Relaxed point defects in LuBiNa2Te4 (R-3m)

Each is one defect in a periodic cell, named by the atoms that it adds and removes. Nearby atoms may have rearranged, and its site needn't be the most stable one. Unless it was free, the lattice is the bulk crystal's, which may come from another functional.

One interstitial H atom (Bi4HLu4Na8Te16, net moment 1 μB), relaxed in r2SCAN+rVV10 with the lattice free:
33
Lattice="4.3795 7.6653 0.0577 8.7589 0 0 -17.5179 10.1046 -14.941" pbc="T T T"
Lu -15.326 13.896 -14.9
Lu -10.951 13.896 -14.9
Lu -13.139 17.72 -14.871
Lu -8.759 17.728 -14.867
Te -13.139 12.614 -13.219
Te -8.759 12.576 -13.237
Te -10.946 16.434 -13.195
Te -6.572 16.434 -13.195
Na -8.759 14.974 -11.322
Na -10.962 11.363 -11.233
Na -6.556 11.363 -11.233
Na -4.38 15.219 -11.2
Te -4.38 9.774 -9.489
Te -6.594 6.305 -9.254
Te -2.165 6.305 -9.254
Te 0 10.154 -9.246
H -4.38 11.34 -8.43
Bi -2.183 8.856 -7.412
Bi 2.182 8.856 -7.412
Bi 0 12.694 -7.403
Bi 0 5.249 -7.259
Te -4.38 7.562 -5.599
Te -2.217 11.426 -5.578
Te 2.217 11.426 -5.578
Te 0 7.907 -5.416
Na 0 2.479 -3.646
Na 4.379 2.667 -3.561
Na 2.169 6.345 -3.619
Na 6.589 6.345 -3.619
Te 2.19 1.249 -1.655
Te 6.569 1.249 -1.655
Te 4.379 5.099 -1.627
Te 8.759 5.077 -1.633
